Relaxed structures: Cmc21 Cs2S3(010) on P2/c ScTaO4(110)

2 cells of Cs2S3(010) on 3 of ScTaO4(110), with [100] along [1-10]; the film is strained by −2.6% and −4.5% in the plane and +3.2% along its normal. The learned potential PET-MAD placed the film on the substrate, for up to three pairs of terminations. DFT then relaxed up to 6 Å on each side of the interface, with the rest of the substrate held and the rest of the film rigid, and the same atoms of each slab alone.

The interface (32 Cs, 120 O, 48 S, 30 Sc and 30 Ta atoms), relaxed in r2SCAN+rVV10:
260
Lattice="-0.1221 7.4342 0 -15.3253 0 0 0 0 56" pbc="T T F"
O -13.961 0.898 7.572
O -8.853 0.898 7.572
O -3.745 0.898 7.572
O -13.503 4.347 7.635
O -8.394 4.347 7.635
O -3.286 4.347 7.635
Sc -13.729 6.354 8.205
Sc -8.621 6.354 8.205
Sc -3.513 6.354 8.205
Ta -13.981 2.64 8.316
Ta -8.872 2.64 8.316
Ta -3.764 2.64 8.316
O -10.6 3.022 8.728
O -5.492 3.022 8.728
O -0.383 3.022 8.728
O -11.974 6.916 8.826
O -6.865 6.916 8.826
O -1.757 6.916 8.826
O -13.093 2.359 9.95
O -7.985 2.359 9.95
O -2.876 2.359 9.95
O -14.715 6.033 9.963
O -9.606 6.033 9.963
O -4.498 6.033 9.963
Sc -11.3 3.192 10.6
Sc -6.192 3.192 10.6
Sc -1.083 3.192 10.6
Ta -11.298 6.923 10.552
Ta -6.19 6.923 10.552
Ta -1.082 6.923 10.552
O -10.445 1.213 10.8
O -5.337 1.213 10.8
O -0.229 1.213 10.8
O -12.21 5.03 10.834
O -7.102 5.03 10.834
O -1.994 5.03 10.834
O -12.944 7.325 11.604
O -7.835 7.325 11.604
O -2.727 7.325 11.604
O -14.658 3.717 11.651
O -9.549 3.717 11.651
O -4.441 3.717 11.651
Sc -13.83 1.682 11.865
Sc -8.721 1.682 11.865
Sc -3.613 1.682 11.865
Ta -13.854 5.409 11.866
Ta -8.745 5.409 11.866
Ta -3.637 5.409 11.866
O -10.375 6.382 12.396
O -5.266 6.382 12.396
O -0.158 6.382 12.396
O -12.106 2.675 12.52
O -6.998 2.675 12.52
O -1.889 2.675 12.52
O -13.102 5.328 13.594
O -7.994 5.328 13.594
O -2.885 5.328 13.594
O -14.788 1.627 13.694
O -9.679 1.627 13.694
O -4.571 1.627 13.694
Ta -11.311 2.616 14.229
Ta -6.202 2.616 14.229
Ta -1.094 2.616 14.229
Sc -11.372 6.332 14.23
Sc -6.263 6.332 14.23
Sc -1.155 6.332 14.23
O -10.548 4.335 14.434
O -5.439 4.335 14.434
O -0.331 4.335 14.434
O -12.234 0.713 14.467
O -7.125 0.713 14.467
O -2.017 0.713 14.467
O -12.942 2.98 15.293
O -7.834 2.98 15.293
O -2.725 2.98 15.293
O -14.75 6.793 15.326
O -9.642 6.793 15.326
O -4.533 6.793 15.326
Ta -13.865 1.078 15.53
Ta -8.757 1.078 15.53
Ta -3.648 1.078 15.53
Sc -13.926 4.796 15.53
Sc -8.818 4.796 15.53
Sc -3.709 4.796 15.53
O -10.388 2.066 16.066
O -5.28 2.066 16.066
O -0.171 2.066 16.066
O -12.196 5.8 16.166
O -7.087 5.8 16.166
O -1.979 5.8 16.166
O -13.102 0.995 17.259
O -7.994 0.995 17.259
O -2.885 0.995 17.259
O -14.91 4.729 17.359
O -9.802 4.729 17.359
O -4.693 4.729 17.359
Sc -11.372 1.999 17.896
Sc -6.263 1.999 17.896
Sc -1.155 1.999 17.896
Ta -11.433 5.717 17.895
Ta -6.325 5.717 17.895
Ta -1.216 5.717 17.895
O -10.548 0.002 18.1
O -5.439 0.002 18.1
O -0.331 0.002 18.1
O -12.356 3.815 18.133
O -7.247 3.815 18.133
O -2.139 3.815 18.133
O -14.75 2.46 18.991
O -9.642 2.46 18.991
O -4.533 2.46 18.991
O -13.064 6.082 18.958
O -7.956 6.082 18.958
O -2.848 6.082 18.958
Sc -13.926 0.463 19.195
Sc -8.818 0.463 19.195
Sc -3.709 0.463 19.195
Ta -13.987 4.179 19.196
Ta -8.879 4.179 19.196
Ta -3.77 4.179 19.196
O -10.51 5.168 19.732
O -5.402 5.168 19.732
O -0.293 5.168 19.732
O -12.196 1.467 19.832
O -7.087 1.467 19.832
O -1.979 1.467 19.832
O -13.195 4.1 20.904
O -8.057 4.125 20.891
O -3.016 4.122 20.931
O -14.93 0.411 21.026
O -9.824 0.397 21.012
O -4.706 0.397 21.052
Ta -11.447 1.393 21.547
Sc -11.487 5.126 21.521
Ta -6.308 1.393 21.566
Ta -1.264 1.371 21.579
Sc -6.304 5.118 21.567
Sc -1.296 5.106 21.589
O -10.638 3.083 21.726
O -5.514 3.076 21.815
O -0.445 3.067 21.765
O -12.49 6.902 21.801
O -7.361 6.887 21.82
O -2.271 6.912 21.879
O -7.99 1.749 22.566
O -13.068 1.757 22.607
O -2.899 1.769 22.609
O -14.854 5.563 22.624
O -9.775 5.576 22.603
Sc -8.89 3.587 22.745
O -4.63 5.587 22.709
Sc -14.03 3.571 22.793
Ta -14.146 7.293 22.837
Ta -8.995 7.287 22.819
Sc -3.756 3.63 22.951
Ta -3.925 7.341 22.971
O -10.587 0.792 23.398
O -0.331 0.794 23.438
O -12.207 4.424 23.422
O -7.148 4.474 23.413
O -5.517 0.752 23.5
O -1.972 4.445 23.513
O -13.459 7.287 24.594
O -8.487 7.308 24.606
O -14.616 3.72 24.706
O -9.573 3.77 24.654
O -3.258 7.368 24.695
O -4.63 3.738 24.804
Ta -11.305 4.16 25.019
Sc -11.573 0.464 25.07
Ta -6.398 4.133 25.084
Ta -1.007 4.135 25.174
Sc -6.638 0.456 25.317
Sc -1.265 0.489 25.265
O -1.803 2.458 25.506
O -7.016 2.448 25.645
O -1.166 5.947 25.702
O -11.748 2.457 25.757
O -6.396 5.849 25.84
O -11.32 5.896 25.785
Cs -3.855 5.898 27.389
Cs -3.753 2.283 27.694
Cs -9.595 1.989 27.822
S -0.591 4.002 27.84
Cs -13.315 6.098 27.817
S -0.661 0.594 27.903
S -6.622 0.286 27.971
S -14.771 2.276 27.969
S -6.943 3.752 28.64
S -6.527 1.868 29.367
S -10.479 6.079 30.032
S -2.474 6.03 30.318
S -11.593 4.359 30.439
S -11.436 0.368 30.537
S -3.557 0.269 30.571
S -3.631 4.336 30.639
Cs -0.898 2.354 31.065
Cs -6.72 6.131 31.127
Cs -14.525 6.111 31.342
Cs -8.882 2.549 31.742
Cs -12.583 2.364 33.224
Cs -4.921 2.364 33.224
Cs -10.637 6.107 33.517
Cs -2.975 6.107 33.517
S -15.256 0.353 34.284
S -7.593 0.353 34.284
S -15.26 4.433 34.269
S -7.598 4.433 34.269
S -14.158 6.141 34.696
S -6.495 6.141 34.696
S -10.264 2.42 35.756
S -2.601 2.42 35.756
S -11.371 0.714 36.182
S -3.709 0.714 36.182
S -11.483 4.066 36.165
S -3.82 4.066 36.165
Cs -14.409 2.391 36.931
Cs -6.746 2.391 36.931
Cs -8.816 6.085 37.23
Cs -1.153 6.085 37.23
Cs -12.644 6.082 38.878
Cs -4.982 6.082 38.878
Cs -10.576 2.39 39.171
Cs -2.913 2.39 39.171
S -15.199 0.716 39.922
S -7.536 0.716 39.922
S -15.317 4.07 39.938
S -7.654 4.07 39.938
S -14.097 2.424 40.349
S -6.435 2.424 40.349
S -10.325 6.137 41.409
S -2.662 6.137 41.409
S -11.422 0.349 41.819
S -3.759 0.349 41.819
S -11.432 4.431 41.836
S -3.77 4.431 41.836
Cs -14.47 6.108 42.585
Cs -6.807 6.108 42.585
Cs -8.755 2.368 42.884
Cs -1.092 2.368 42.884
Cs -12.536 2.385 44.566
Cs -4.873 2.385 44.566
Cs -10.665 6.119 44.801
Cs -3.003 6.119 44.801
S -15.212 0.352 45.606
S -7.549 0.352 45.606
S -15.296 4.413 45.602
S -7.633 4.413 45.602
S -14.15 6.111 46.011
S -6.487 6.111 46.011
S -10.247 2.379 47.105
S -2.585 2.379 47.105
S -11.405 0.697 47.514
S -3.742 0.697 47.514
S -11.434 4.051 47.476
S -3.771 4.051 47.476
Cs -14.284 2.399 48.24
Cs -6.622 2.399 48.24
Cs -8.957 6.109 48.404
Cs -1.294 6.109 48.404

The strained slab of Cmc21 Cs2S3(010) alone (32 Cs and 48 S atoms), relaxed in r2SCAN+rVV10:
80
Lattice="-0.1221 7.4342 0 -15.3253 0 0 0 0 34.56" pbc="T T F"
Cs -12.785 6.133 6.976
Cs -5.123 6.133 6.975
Cs -10.483 2.394 7.119
Cs -2.82 2.397 7.119
S -15.265 0.703 7.813
S -7.603 0.701 7.815
S -15.286 4.062 7.816
S -7.624 4.06 7.814
S -14.102 2.389 8.219
S -6.44 2.387 8.22
S -10.322 6.119 9.327
S -2.659 6.119 9.327
S -11.387 0.356 9.746
S -3.725 0.356 9.745
S -11.476 4.421 9.734
S -3.812 4.421 9.735
Cs -14.513 6.116 10.518
Cs -6.851 6.113 10.518
Cs -8.708 2.402 10.752
Cs -1.045 2.4 10.751
Cs -12.598 2.361 12.455
Cs -4.936 2.361 12.455
Cs -10.652 6.104 12.747
Cs -2.99 6.104 12.747
S -15.271 0.35 13.514
S -7.608 0.35 13.514
S -15.275 4.43 13.499
S -7.613 4.43 13.499
S -14.173 6.138 13.926
S -6.511 6.138 13.926
S -10.279 2.417 14.986
S -2.616 2.417 14.986
S -11.386 0.711 15.413
S -3.724 0.711 15.413
S -11.498 4.064 15.395
S -3.835 4.064 15.395
Cs -14.424 2.388 16.162
Cs -6.761 2.388 16.162
Cs -8.831 6.082 16.461
Cs -1.168 6.082 16.461
Cs -12.659 6.079 18.108
Cs -4.997 6.079 18.108
Cs -10.591 2.387 18.401
Cs -2.929 2.387 18.401
S -15.214 0.713 19.153
S -7.551 0.713 19.153
S -15.332 4.067 19.168
S -7.669 4.067 19.168
S -14.112 2.421 19.58
S -6.45 2.421 19.58
S -10.34 6.134 20.64
S -2.677 6.134 20.64
S -11.437 0.346 21.049
S -3.774 0.346 21.049
S -11.447 4.428 21.066
S -3.785 4.428 21.066
Cs -14.485 6.105 21.815
Cs -6.822 6.105 21.815
Cs -8.77 2.365 22.114
Cs -1.107 2.365 22.114
Cs -12.551 2.382 23.796
Cs -4.888 2.382 23.796
Cs -10.68 6.116 24.032
Cs -3.018 6.116 24.032
S -15.227 0.349 24.837
S -7.564 0.349 24.837
S -15.311 4.41 24.832
S -7.648 4.41 24.832
S -14.165 6.108 25.241
S -6.502 6.108 25.241
S -10.262 2.376 26.336
S -2.6 2.376 26.336
S -11.42 0.694 26.744
S -3.757 0.694 26.744
S -11.449 4.048 26.706
S -3.786 4.048 26.706
Cs -14.299 2.396 27.471
Cs -6.637 2.396 27.471
Cs -8.972 6.106 27.634
Cs -1.309 6.106 27.634
